Relaxed point defects in Sc4Hf3O12 (P-1)

Each is one defect in a periodic cell, named by the atoms that it adds and removes. Nearby atoms may have rearranged, and its site needn't be the most stable one. Unless it was free, the lattice is the bulk crystal's, which may come from another functional.

Co in place of one Sc atom (CoHf18O72Sc23, atomic moments summing to 2 μB), loosely relaxed in r2SCAN:
114
Lattice="-7.1892 6.068 -0.0024 1.984 2.3596 -11.8184 -4.0895 -12.127 0.0025" pbc="T T T"
O -2.859 -8.799 -11.45
O -7.845 -1.268 -11.401
O -1.666 -1.274 -11.374
O -4.922 3.334 -11.38
O -2.725 4.779 -11.395
O -3.859 -2.727 -11.346
Sc -5.773 -1.886 -11.178
Sc 0.369 -1.9 -11.167
Sc -0.653 4.165 -11.185
O -5.885 -4.473 -10.786
Hf 1.32 1.284 -10.825
Hf -3.849 -4.784 -10.671
Hf -4.896 1.289 -10.696
O -0.738 1.537 -10.691
O -6.948 1.581 -10.744
O -3.417 -6.647 -9.912
O -4.477 -0.542 -9.92
O -5.561 5.553 -9.934
Sc -8.855 -1.797 -9.717
Sc -2.714 -1.741 -9.677
Sc -3.79 4.326 -9.694
O -8.559 -3.883 -9.627
O -2.459 -3.853 -9.401
O -3.511 2.231 -9.411
O -6.433 -2.253 -9.207
O -0.237 -2.271 -9.175
O -1.282 3.805 -9.211
Hf -6.698 -4.261 -8.9
Hf -7.717 1.8 -8.849
Hf -1.574 1.838 -8.839
O -7.006 -6.289 -8.548
O -4.697 -4.766 -8.471
O -1.835 -0.19 -8.459
O -8.11 -0.237 -8.43
O -5.763 1.307 -8.404
O 0.407 1.431 -8.236
Sc -4.478 -6.841 -8.072
Sc -5.494 -0.793 -8.042
Sc -6.55 5.358 -8.05
O -2.717 -8.187 -7.753
O -3.706 -1.934 -7.786
O -4.783 4.214 -7.751
Sc -3.377 -3.847 -7.079
O -7.308 -4.262 -6.979
Sc -4.491 2.283 -7.02
O -1.253 -4.028 -6.939
Co -9.819 -3.816 -6.912
O -2.372 1.997 -6.925
Hf -7.643 -6.507 -6.61
Hf -8.675 -0.799 -6.556
Hf -2.538 -0.593 -6.553
O -5.635 -7.301 -6.393
O -3.298 -5.928 -6.405
O -6.648 -1.428 -6.401
O -0.464 -1.229 -6.36
O -4.407 0.19 -6.357
O -5.435 6.436 -6.322
O -4.841 -3.899 -5.509
O -8.837 -2.647 -5.536
O -5.956 2.166 -5.455
O -4.008 -9.931 -5.353
O -2.633 -2.358 -5.447
O -3.728 3.785 -5.437
Hf -6.74 -3.221 -5.276
Hf -0.585 -3.001 -5.284
Hf -1.725 3.072 -5.244
O -8.024 0.216 -4.876
O -1.905 0.378 -4.852
Sc -4.781 -5.913 -4.846
O -6.92 -5.583 -4.837
Sc -5.88 0.091 -4.793
Sc 0.237 0.185 -4.743
O -5.552 -1.797 -4.053
O -4.583 -7.776 -4.026
O -6.573 4.342 -4.045
Sc -2.815 -9.003 -3.763
Sc -3.767 -2.922 -3.777
Sc -4.804 3.142 -3.765
O -9.694 -4.996 -3.352
O -3.532 -5.015 -3.412
O -1.214 -3.519 -3.406
O -4.589 1.025 -3.393
O -7.396 -3.475 -3.338
O -2.349 2.597 -3.348
Hf -1.571 -5.53 -2.967
Hf -7.71 -5.489 -2.92
Hf -2.621 0.558 -2.947
O -7.991 -7.483 -2.603
O -9.083 -1.445 -2.648
O -2.862 -1.443 -2.622
O -6.835 0.132 -2.37
O -0.674 0.168 -2.424
O -5.81 -5.888 -2.297
Sc -7.588 4.108 -2.178
Sc -5.553 -7.993 -2.116
Sc -6.536 -1.97 -2.137
O -3.811 -9.202 -1.892
O -4.779 -3.144 -1.87
O -5.833 2.901 -1.9
Hf -10.541 -4.968 -1.162
O -8.488 -5.254 -1.051
O -2.34 -5.305 -1.065
Hf -4.391 -4.986 -1.086
Hf -5.438 1.066 -1.115
O -3.385 0.735 -1.04
Sc -8.616 -7.881 -0.641
Sc -9.666 -1.786 -0.646
Sc -3.5 -1.797 -0.634
O -1.438 -2.44 -0.476
O -6.435 5.099 -0.535
O -6.563 -8.504 -0.414
O -4.371 -7.03 -0.401
O -7.602 -2.409 -0.433
O -5.403 -0.968 -0.406

Co in place of one Sc atom (CoHf18O72Sc23, charge +2, atomic moments summing to 3.8 μB), loosely relaxed in r2SCAN:
114
Lattice="-7.1892 6.068 -0.0024 1.984 2.3596 -11.8184 -4.0895 -12.127 0.0025" pbc="T T T"
O -2.95 -8.851 -11.608
O -3.867 -2.751 -11.378
O -1.67 -1.287 -11.426
O -4.931 3.327 -11.366
O -2.725 4.749 -11.376
Sc 0.381 -1.862 -11.196
Sc -0.687 4.119 -11.203
Sc -5.71 -1.939 -11.143
O -8.083 -1.327 -11.019
O -5.923 -4.447 -10.79
O -0.816 1.6 -10.759
Hf -3.854 -4.77 -10.703
Hf -4.893 1.275 -10.679
Hf 1.229 1.338 -10.719
O -6.95 1.575 -10.748
O -3.345 -6.669 -9.943
O -4.395 -0.541 -9.941
O -5.52 5.563 -9.943
Sc -2.654 -1.75 -9.686
Sc -3.797 4.327 -9.683
Co -1.759 -7.709 -9.555
O -8.614 -3.534 -9.551
O -2.451 -3.882 -9.443
O -3.498 2.216 -9.418
O -6.193 -2.296 -9.156
O -0.267 -2.27 -9.216
O -1.258 3.815 -9.191
Hf -6.676 -4.225 -8.894
Hf -7.707 1.822 -8.894
Hf -1.566 1.827 -8.859
O -8.09 -0.277 -8.563
O -7.039 -6.246 -8.481
O -4.722 -4.786 -8.473
O 0.469 1.383 -8.481
O -1.79 -0.205 -8.445
O -5.765 1.273 -8.421
Sc -6.556 5.321 -8.066
Sc -4.505 -6.834 -8.048
Sc -5.38 -0.796 -8.038
O -2.614 -7.976 -7.902
O -3.631 -1.961 -7.788
O -4.777 4.132 -7.78
O -1.275 -4.232 -6.958
O -7.491 -4.08 -6.995
Sc -3.417 -3.861 -7.03
Sc -9.609 -3.833 -6.982
O -2.308 1.999 -6.95
Sc -4.447 2.233 -7.037
Hf -7.665 -6.675 -6.559
Hf -2.474 -0.658 -6.553
Hf -8.639 -0.549 -6.552
O -5.613 -7.357 -6.366
O -3.355 -5.92 -6.362
O -0.468 -1.361 -6.377
O -6.644 -1.284 -6.417
O -4.334 0.168 -6.358
O -5.437 6.272 -6.365
O -3.876 -9.944 -5.462
O -4.934 -3.9 -5.506
O -2.628 -2.455 -5.451
O -8.844 -2.339 -5.484
O -5.924 2.158 -5.498
O -3.679 3.685 -5.432
Hf -6.791 -3.081 -5.284
Hf -0.59 -3.127 -5.249
Hf -1.652 2.983 -5.233
O -6.996 -5.636 -4.862
O -7.977 0.428 -4.859
O -1.841 0.404 -4.879
Sc -4.851 -5.939 -4.777
Sc -5.829 0.129 -4.819
Sc 0.276 0.108 -4.768
O -5.617 -1.775 -4.054
O -4.536 -7.831 -3.999
O -6.582 4.274 -4.05
Sc -3.838 -2.917 -3.78
Sc -4.807 3.14 -3.756
Sc -2.728 -8.988 -3.747
O -9.72 -5.021 -3.388
O -3.546 -5.001 -3.38
O -7.481 -3.467 -3.389
O -4.568 1.038 -3.433
O -1.22 -3.495 -3.328
O -2.284 2.57 -3.316
Hf -1.562 -5.49 -2.954
Hf -2.636 0.537 -2.966
Hf -7.743 -5.489 -2.923
O -2.928 -1.447 -2.652
O -8.034 -7.473 -2.573
O -9.018 -1.419 -2.641
O -0.66 0.098 -2.464
O -5.817 -5.908 -2.367
O -6.842 0.144 -2.354
Sc -5.53 -8.02 -2.099
Sc -6.623 -1.966 -2.127
Sc -7.563 4.075 -2.133
O -4.859 -3.152 -1.893
O -5.835 2.885 -1.877
O -3.701 -9.195 -1.778
Hf -10.61 -5.052 -1.214
Hf -4.399 -4.979 -1.143
O -3.417 0.721 -1.074
Hf -5.461 1.046 -1.097
O -2.348 -5.372 -1.047
O -8.557 -5.118 -1.044
Sc -3.535 -1.783 -0.664
Sc -9.662 -1.646 -0.68
Sc -8.647 -7.931 -0.616
O -6.571 -8.51 -0.385
O -4.402 -7.022 -0.432
O -7.698 -2.461 -0.392
O -1.462 -2.385 -0.434
O -5.457 -0.999 -0.416
O -6.423 5.09 -0.427

Co in place of one Sc atom (CoHf18O72Sc23, charge +4), loosely relaxed in r2SCAN:
114
Lattice="-7.1892 6.068 -0.0024 1.984 2.3596 -11.8184 -4.0895 -12.127 0.0025" pbc="T T T"
O -2.776 -8.765 -11.404
O -3.784 -2.871 -11.397
O -7.79 -1.229 -11.393
O -1.698 -1.209 -11.395
O -2.706 4.756 -11.373
O -4.96 3.311 -11.346
Sc 0.386 -1.753 -11.207
Sc -0.65 4.079 -11.151
Sc -5.72 -2.245 -11.065
O -7.004 1.209 -10.825
O -5.924 -4.393 -10.748
Hf 1.294 1.326 -10.724
O -0.754 1.672 -10.74
Hf -3.892 -4.845 -10.539
Hf -4.863 1.358 -10.541
O -4.626 -0.622 -10.197
O -5.497 5.552 -9.953
O -3.381 -6.668 -9.88
Sc -2.726 -1.747 -9.724
Sc -3.761 4.341 -9.657
Sc -8.858 -1.781 -9.569
O -8.626 -3.879 -9.413
O -2.467 -3.867 -9.39
O -3.477 2.227 -9.399
O -0.198 -2.33 -9.279
O -6.494 -2.312 -9.167
O -1.267 3.795 -9.171
Hf -7.738 1.779 -8.877
Hf -6.731 -4.319 -8.804
Hf -1.517 1.802 -8.827
O -4.716 -4.797 -8.486
O -1.918 -0.219 -8.531
O -5.73 1.32 -8.517
O -7.013 -6.304 -8.437
O -7.989 -0.243 -8.405
O 0.402 1.282 -8.37
Sc -5.583 -0.794 -8.067
Sc -6.512 5.26 -8.072
Sc -4.438 -6.887 -8.012
O -3.782 -1.921 -7.863
O -4.757 4.126 -7.77
O -2.653 -8.047 -7.737
Sc -3.406 -3.813 -7.07
O -1.257 -4.075 -6.985
Sc -9.59 -3.881 -6.99
Sc -4.46 2.236 -7.02
O -7.449 -4.149 -6.913
O -2.33 1.914 -6.929
Hf -2.558 -0.575 -6.605
Hf -7.642 -6.689 -6.515
Hf -8.666 -0.658 -6.505
O -3.325 -5.873 -6.369
O -6.64 -1.361 -6.359
O -0.495 -1.264 -6.405
O -4.428 0.19 -6.399
O -5.599 -7.385 -6.341
O -5.404 6.236 -6.306
O -4.884 -3.898 -5.483
O -2.656 -2.375 -5.521
O -5.954 2.191 -5.498
O -3.891 -9.969 -5.442
O -8.802 -2.429 -5.369
O -3.678 3.663 -5.416
Hf -0.595 -3.017 -5.331
Hf -6.744 -3.134 -5.232
Hf -1.676 2.965 -5.229
O -8.005 0.403 -4.853
O -1.878 0.394 -4.864
Sc -4.78 -5.945 -4.818
O -6.933 -5.628 -4.822
Sc 0.269 0.116 -4.801
Sc -5.858 0.16 -4.824
O -4.538 -7.847 -3.997
O -5.521 -1.75 -4.043
O -6.588 4.32 -4.042
Sc -2.842 -9.075 -3.82
Sc -3.712 -2.924 -3.815
Sc -4.842 3.149 -3.754
O -3.509 -5.036 -3.387
O -1.285 -3.402 -3.412
O -4.57 1.076 -3.441
O -9.699 -5.015 -3.337
O -7.334 -3.474 -3.267
O -2.251 2.569 -3.291
Hf -2.645 0.551 -2.965
Hf -7.681 -5.506 -2.914
Hf -1.513 -5.316 -2.945
O -8.983 -1.426 -2.801
O -7.978 -7.498 -2.563
O -2.887 -1.431 -2.634
O -6.812 0.156 -2.41
O -0.683 0.185 -2.384
O -5.768 -5.932 -2.266
Sc -6.401 -1.933 -2.251
Sc -5.567 -8.014 -2.11
Sc -7.584 4.164 -2.146
O -4.761 -3.138 -1.909
O -5.867 2.893 -1.863
O -3.667 -9.101 -1.743
O -8.692 -1.535 -1.415
Hf -10.543 -5.021 -1.183
O -2.286 -5.1 -1.085
Hf -4.321 -4.921 -1.145
Hf -5.493 1.063 -1.076
O -8.471 -5.152 -1.047
O -3.471 0.659 -1.04
Sc -8.615 -7.937 -0.615
Sc -3.508 -1.708 -0.639
O -6.386 5.128 -0.458
O -4.174 -7.102 -0.35
O -1.454 -2.316 -0.445
O -5.59 -1.09 -0.409
O -6.525 -8.472 -0.343
Co -2.749 -8.113 -0.343

Co in place of one Sc atom (CoHf18O72Sc23, charge -2, atomic moments summing to 2.1 μB), loosely relaxed in r2SCAN:
114
Lattice="-7.1892 6.068 -0.0024 1.984 2.3596 -11.8184 -4.0895 -12.127 0.0025" pbc="T T T"
O -2.858 -8.814 -11.423
O -3.856 -2.73 -11.358
O -7.839 -1.275 -11.389
O -1.671 -1.265 -11.377
O -4.909 3.31 -11.401
O -2.72 4.77 -11.402
Sc -5.766 -1.903 -11.161
Sc 0.389 -1.892 -11.178
Sc -0.662 4.128 -11.185
O -5.874 -4.481 -10.771
O -6.926 1.582 -10.755
O -0.835 1.66 -10.782
Hf -3.851 -4.8 -10.677
Hf -4.866 1.29 -10.69
Hf 1.242 1.283 -10.696
O -5.517 5.469 -9.997
O -3.41 -6.648 -9.95
O -4.454 -0.548 -9.918
Sc -8.854 -1.792 -9.674
Sc -2.686 -1.747 -9.673
Sc -3.763 4.308 -9.691
O -8.517 -3.854 -9.645
O -2.44 -3.865 -9.449
O -3.468 2.204 -9.425
O -6.393 -2.258 -9.192
O -0.271 -2.265 -9.208
O -1.311 3.844 -9.202
Hf -6.699 -4.268 -8.873
Hf -7.712 1.796 -8.865
Hf -1.497 1.854 -8.804
O -7.105 -6.251 -8.559
O 0.462 1.264 -8.648
O -4.681 -4.794 -8.468
O -8.033 -0.221 -8.457
O -1.86 -0.182 -8.429
O -5.742 1.321 -8.419
Sc -4.379 -6.886 -8.054
Sc -6.526 5.312 -8.071
Sc -5.485 -0.781 -8.048
O -2.66 -8.044 -7.778
O -3.707 -1.971 -7.79
O -4.767 4.156 -7.791
Co -3.133 -9.835 -7.009
O -1.273 -4.051 -6.973
Sc -3.412 -3.864 -7.036
Sc -4.456 2.279 -7.034
O -7.239 -4.25 -6.931
O -2.368 2.012 -6.904
Hf -7.697 -6.465 -6.606
Hf -8.665 -0.73 -6.549
Hf -2.522 -0.675 -6.549
O -5.644 -7.219 -6.403
O -6.631 -1.366 -6.391
O -0.475 -1.354 -6.394
O -4.379 0.168 -6.366
O -5.495 6.298 -6.361
O -3.3 -5.887 -6.339
O -4.879 -3.87 -5.46
O -5.918 2.175 -5.482
O -2.643 -2.441 -5.436
O -3.71 3.812 -5.441
Hf -6.817 -3.163 -5.251
O -8.769 -2.367 -5.337
Hf -1.674 3.151 -5.308
O -4.016 -9.981 -5.218
Hf -0.597 -3.105 -5.249
O -1.874 0.238 -4.852
O -7.984 0.423 -4.89
Sc -4.82 -5.879 -4.823
O -6.969 -5.586 -4.815
Sc -5.854 0.11 -4.816
Sc 0.289 0.119 -4.809
O -4.556 -7.743 -4.031
O -5.585 -1.772 -4.034
O -6.59 4.294 -4.035
Sc -2.792 -9.019 -3.758
Sc -3.805 -2.921 -3.761
Sc -4.777 3.147 -3.782
O -3.538 -5.011 -3.392
O -4.578 1.036 -3.425
O -2.328 2.593 -3.418
O -9.688 -5.045 -3.344
O -7.39 -3.496 -3.284
O -1.233 -3.497 -3.33
Hf -1.573 -5.52 -2.958
Hf -2.599 0.563 -2.982
Hf -7.724 -5.5 -2.904
O -7.976 -7.503 -2.59
O -9.06 -1.434 -2.601
O -2.917 -1.425 -2.626
O -6.838 0.148 -2.37
O -0.691 0.159 -2.371
O -5.804 -5.904 -2.308
Sc -5.551 -8.013 -2.131
Sc -6.559 -1.958 -2.124
Sc -7.568 4.12 -2.135
O -3.805 -9.223 -1.884
O -4.807 -3.155 -1.869
O -5.823 2.903 -1.901
O -2.335 -5.271 -1.064
Hf -10.554 -4.998 -1.116
Hf -4.391 -4.99 -1.094
O -3.386 0.798 -1.095
Hf -5.43 1.073 -1.129
O -8.493 -5.276 -1.026
Sc -8.623 -7.883 -0.623
Sc -9.664 -1.815 -0.629
Sc -3.504 -1.785 -0.638
O -6.433 5.082 -0.493
O -6.558 -8.512 -0.427
O -4.359 -7.033 -0.416
O -7.592 -2.428 -0.413
O -1.464 -2.402 -0.442
O -5.404 -0.967 -0.431

Co in place of one Sc atom (CoHf18O72Sc23, charge -4, atomic moments summing to 1.9 μB), loosely relaxed in r2SCAN:
114
Lattice="-7.1892 6.068 -0.0024 1.984 2.3596 -11.8184 -4.0895 -12.127 0.0025" pbc="T T T"
O -2.742 4.787 -11.461
O -2.845 -8.807 -11.45
O -7.815 -1.265 -11.412
O -1.662 -1.251 -11.372
O -4.903 3.31 -11.411
O -3.848 -2.741 -11.345
Sc -5.739 -1.885 -11.162
Sc 0.399 -1.879 -11.17
Sc -0.673 4.109 -11.2
O -5.861 -4.52 -10.77
O -6.909 1.592 -10.754
O -0.807 1.72 -10.756
Hf -4.843 1.307 -10.662
Hf 1.253 1.295 -10.674
Hf -3.85 -4.847 -10.636
O -5.531 5.463 -10.017
O -3.417 -6.701 -9.923
O -4.427 -0.541 -9.915
O -8.463 -3.838 -9.721
Sc -8.818 -1.794 -9.683
Sc -2.648 -1.739 -9.657
Sc -3.726 4.305 -9.693
O -2.431 -3.875 -9.446
O -3.501 2.215 -9.366
O -1.488 3.917 -9.311
O -6.371 -2.254 -9.211
O -0.28 -2.264 -9.213
Hf -6.678 -4.274 -8.863
Hf -7.709 1.798 -8.867
O 0.534 1.277 -8.663
Hf -1.447 1.939 -8.682
O -7.216 -6.202 -8.574
O -4.683 -4.78 -8.475
O -7.997 -0.208 -8.482
O -1.805 -0.166 -8.431
O -5.752 1.297 -8.42
Sc -6.531 5.342 -8.065
Sc -4.352 -7.155 -7.974
Sc -5.475 -0.796 -8.044
O -2.468 -8.087 -7.79
O -3.675 -1.97 -7.798
O -4.786 4.154 -7.813
Sc -3.424 -3.896 -7.053
Sc -4.495 2.277 -7.057
Co -3.602 -9.589 -7.018
O -1.272 -4.081 -6.971
O -7.253 -4.22 -6.931
O -2.522 1.816 -6.833
Hf -7.732 -6.425 -6.608
Hf -8.638 -0.728 -6.562
Hf -2.523 -0.626 -6.565
O -5.717 -7.057 -6.399
O -6.628 -1.385 -6.399
O -0.49 -1.383 -6.41
O -4.431 0.106 -6.356
O -3.285 -5.924 -6.33
O -5.524 6.218 -6.302
O -4.878 -3.865 -5.467
O -5.921 2.172 -5.483
Hf -1.613 3.193 -5.518
O -3.69 3.827 -5.484
O -2.645 -2.449 -5.44
Hf -0.611 -3.105 -5.253
O -8.737 -2.316 -5.265
Hf -6.833 -3.174 -5.231
O -3.998 -10.027 -5.135
O -7.968 0.437 -4.879
Sc -4.834 -5.865 -4.828
O -7.006 -5.511 -4.8
Sc -5.855 0.099 -4.821
O -1.857 0.145 -4.821
Sc 0.295 0.101 -4.779
O -4.561 -7.738 -4.072
O -5.587 -1.779 -4.026
O -6.58 4.271 -4.036
Sc -2.816 -9.015 -3.755
Sc -3.786 -2.912 -3.762
Sc -4.73 3.136 -3.822
O -2.323 2.569 -3.46
O -3.533 -5.003 -3.397
O -4.577 1.023 -3.438
O -9.675 -5.054 -3.289
O -1.246 -3.491 -3.322
O -7.377 -3.489 -3.233
Hf -1.578 -5.523 -2.963
Hf -2.586 0.581 -3.001
Hf -7.709 -5.49 -2.883
O -7.946 -7.507 -2.607
O -9.087 -1.421 -2.584
O -2.93 -1.422 -2.608
O -6.844 0.141 -2.359
O -0.687 0.151 -2.37
O -5.784 -5.914 -2.312
Sc -5.581 -8.048 -2.193
Sc -6.529 -1.959 -2.103
Sc -7.554 4.12 -2.136
O -3.824 -9.224 -1.884
O -4.802 -3.163 -1.855
O -5.811 2.898 -1.941
O -2.331 -5.255 -1.064
Hf -10.538 -5.001 -1.123
Hf -4.389 -4.999 -1.074
O -3.392 0.784 -1.108
Hf -5.429 1.08 -1.142
O -8.466 -5.295 -1
Sc -8.608 -7.878 -0.634
Sc -9.666 -1.806 -0.623
Sc -3.484 -1.749 -0.613
O -6.414 5.077 -0.527
O -6.538 -8.523 -0.442
O -4.344 -7.032 -0.382
O -7.577 -2.419 -0.406
O -1.461 -2.384 -0.441
O -5.392 -0.96 -0.412

Co in place of one Sc atom (CoHf18O72Sc23, charge -3, atomic moments summing to 1.2 μB), loosely relaxed in r2SCAN:
114
Lattice="-7.1892 6.068 -0.0024 1.984 2.3596 -11.8184 -4.0895 -12.127 0.0025" pbc="T T T"
O -2.856 -8.81 -11.436
O -7.829 -1.269 -11.395
O -1.668 -1.258 -11.367
O -4.911 3.313 -11.4
O -2.733 4.778 -11.426
O -3.851 -2.734 -11.346
Sc -5.754 -1.893 -11.159
Sc 0.391 -1.882 -11.162
Sc -0.671 4.115 -11.188
O -5.859 -4.505 -10.767
O -0.83 1.689 -10.757
Hf -3.847 -4.829 -10.66
Hf -4.858 1.303 -10.667
Hf 1.248 1.296 -10.686
O -6.925 1.586 -10.749
O -5.534 5.474 -9.998
O -3.407 -6.675 -9.933
O -4.441 -0.543 -9.912
O -8.47 -3.846 -9.701
Sc -8.827 -1.802 -9.67
Sc -2.674 -1.742 -9.661
Sc -3.748 4.305 -9.685
O -2.439 -3.872 -9.449
O -3.481 2.212 -9.397
O -6.38 -2.259 -9.198
O -0.27 -2.266 -9.197
O -1.404 3.893 -9.247
Hf -6.687 -4.276 -8.866
Hf -7.717 1.799 -8.861
O 0.527 1.324 -8.664
Hf -1.46 1.904 -8.722
O -7.172 -6.223 -8.566
O -4.679 -4.82 -8.458
O -8.011 -0.224 -8.453
O -1.817 -0.165 -8.424
O -5.751 1.307 -8.422
Sc -6.529 5.356 -8.054
Sc -4.352 -7.002 -8.018
Sc -5.493 -0.787 -8.041
O -2.586 -8.085 -7.786
O -3.69 -1.973 -7.794
O -4.781 4.154 -7.803
Co -3.559 -9.712 -6.994
O -1.283 -4.058 -6.97
Sc -3.419 -3.879 -7.036
Sc -4.498 2.283 -7.042
O -7.239 -4.237 -6.927
O -2.487 1.921 -6.866
Hf -7.721 -6.442 -6.604
Hf -2.529 -0.651 -6.554
Hf -8.659 -0.755 -6.546
O -5.693 -7.141 -6.402
O -6.631 -1.386 -6.389
O -0.489 -1.37 -6.398
O -4.415 0.133 -6.358
O -3.293 -5.915 -6.328
O -5.507 6.23 -6.307
O -4.874 -3.872 -5.457
O -5.931 2.172 -5.475
O -2.651 -2.438 -5.434
Hf -1.665 3.172 -5.411
O -3.709 3.829 -5.448
O -8.747 -2.347 -5.283
O -4.012 -10.003 -5.185
Hf -6.821 -3.175 -5.232
Hf -0.615 -3.106 -5.248
O -7.985 0.424 -4.885
Sc -4.828 -5.875 -4.818
O -6.982 -5.546 -4.804
Sc -5.859 0.101 -4.815
Sc 0.291 0.103 -4.796
O -1.871 0.199 -4.84
O -4.559 -7.744 -4.05
O -5.586 -1.778 -4.024
O -6.597 4.28 -4.029
Sc -3.793 -2.916 -3.755
Sc -4.767 3.144 -3.797
Sc -2.805 -9.016 -3.747
O -2.315 2.583 -3.453
O -3.54 -5.011 -3.386
O -4.581 1.033 -3.429
O -9.685 -5.045 -3.314
O -1.254 -3.495 -3.323
O -7.38 -3.499 -3.249
Hf -1.576 -5.523 -2.955
Hf -2.594 0.575 -2.989
Hf -7.722 -5.499 -2.89
O -7.965 -7.509 -2.593
O -9.076 -1.429 -2.588
O -2.924 -1.419 -2.614
O -6.843 0.144 -2.363
O -0.695 0.158 -2.366
O -5.798 -5.911 -2.304
Sc -5.564 -8.031 -2.157
Sc -6.544 -1.96 -2.108
Sc -7.569 4.122 -2.13
O -3.817 -9.224 -1.88
O -4.803 -3.157 -1.856
O -5.826 2.9 -1.917
O -2.334 -5.261 -1.059
Hf -10.548 -5 -1.116
Hf -4.39 -4.993 -1.081
O -3.393 0.79 -1.098
Hf -5.434 1.079 -1.13
O -8.481 -5.286 -1.009
Sc -8.618 -7.882 -0.623
Sc -9.664 -1.811 -0.62
Sc -3.494 -1.762 -0.617
O -6.425 5.08 -0.513
O -6.548 -8.525 -0.433
O -4.356 -7.035 -0.403
O -7.586 -2.424 -0.405
O -1.467 -2.39 -0.436
O -5.403 -0.962 -0.419

Co in place of one Sc atom (CoHf18O72Sc23, charge +1, atomic moments summing to 2.9 μB), loosely relaxed in r2SCAN:
114
Lattice="-7.1892 6.068 -0.0024 1.984 2.3596 -11.8184 -4.0895 -12.127 0.0025" pbc="T T T"
O -2.825 -8.784 -11.402
O -3.848 -2.803 -11.423
O -7.853 -1.176 -11.432
O -1.694 -1.25 -11.371
O -4.929 3.322 -11.377
O -2.709 4.775 -11.4
Sc -5.786 -1.922 -11.186
Sc 0.39 -1.813 -11.179
Sc -0.652 4.157 -11.182
O -5.926 -4.478 -10.754
O -7.019 1.525 -10.839
O -0.78 1.619 -10.755
Hf -4.905 1.317 -10.671
Hf 1.275 1.312 -10.713
Hf -3.888 -4.792 -10.641
O -4.498 -0.573 -10.012
O -3.442 -6.632 -9.926
O -5.499 5.541 -9.941
Sc -1.681 -7.796 -9.691
Sc -2.74 -1.743 -9.704
Sc -3.745 4.324 -9.685
O -8.609 -3.836 -9.465
O -2.46 -3.851 -9.445
O -3.491 2.209 -9.441
O -6.429 -2.258 -9.235
O -0.205 -2.295 -9.211
O -1.297 3.807 -9.199
Hf -6.708 -4.256 -8.865
Hf -0.557 -4.262 -8.87
Hf -1.555 1.807 -8.868
O -7.011 -6.265 -8.46
O -4.707 -4.749 -8.471
O -8.022 -0.216 -8.468
O -1.889 -0.219 -8.491
O -5.748 1.315 -8.518
O 0.404 1.318 -8.406
Sc -4.463 -6.85 -8.052
Sc -5.524 -0.783 -8.076
Sc -6.518 5.291 -8.059
O -2.677 -8.011 -7.778
O -3.741 -1.935 -7.804
O -4.747 4.129 -7.787
O -1.283 -4.119 -6.957
Sc -9.602 -3.831 -6.999
Sc -3.434 -3.824 -7.032
O -2.328 1.951 -6.952
Sc -4.459 2.234 -7.047
O -7.462 -4.087 -6.95
Hf -7.646 -6.674 -6.55
Hf -8.678 -0.628 -6.558
Hf -2.53 -0.605 -6.579
O -5.613 -7.367 -6.372
O -3.346 -5.869 -6.367
O -6.643 -1.332 -6.385
O -0.491 -1.304 -6.391
O -4.399 0.191 -6.384
O -5.413 6.251 -6.339
O -4.911 -3.884 -5.482
O -2.651 -2.391 -5.463
O -5.957 2.16 -5.496
O -3.881 -9.959 -5.438
O -8.819 -2.377 -5.4
O -3.691 3.677 -5.45
Hf -0.605 -3.062 -5.273
Hf -6.785 -3.099 -5.238
Hf -1.656 2.981 -5.249
O -1.86 0.405 -4.873
Sc -4.816 -5.938 -4.816
O -6.953 -5.609 -4.85
Sc -5.866 0.118 -4.812
Sc 0.285 0.125 -4.78
O -8.011 0.351 -4.839
O -6.601 4.291 -4.051
O -4.536 -7.822 -4.045
O -5.577 -1.78 -4.031
Sc -3.776 -2.932 -3.779
Sc -4.814 3.127 -3.766
Sc -2.767 -9.032 -3.722
O -9.674 -5.041 -3.401
O -3.539 -5.041 -3.402
O -1.258 -3.494 -3.364
O -4.594 1.023 -3.4
O -2.337 2.588 -3.353
O -7.481 -3.432 -3.304
Hf -2.613 0.55 -2.956
Hf -7.71 -5.512 -2.924
Hf -1.569 -5.467 -2.924
O -8.049 -7.48 -2.623
O -2.907 -1.439 -2.634
O -6.857 0.099 -2.356
O -0.677 0.125 -2.399
O -5.786 -5.932 -2.31
O -9.249 -1.411 -2.349
Sc -5.477 -8.046 -2.131
Sc -6.499 -1.971 -2.122
Sc -7.581 4.113 -2.136
O -3.886 -9.329 -1.969
O -4.801 -3.168 -1.884
O -5.85 2.888 -1.889
O -2.291 -5.081 -1.082
Hf -10.564 -4.991 -1.142
Hf -4.344 -4.992 -1.122
O -3.393 0.756 -1.062
Hf -5.441 1.061 -1.117
O -8.502 -5.265 -1.047
Sc -8.627 -7.874 -0.642
Co -9.574 -1.785 -0.566
Sc -3.499 -1.783 -0.637
O -4.14 -7.1 -0.468
O -6.536 -8.443 -0.412
O -7.728 -2.372 -0.445
O -1.453 -2.37 -0.431
O -5.439 -1.007 -0.411
O -6.433 5.091 -0.448
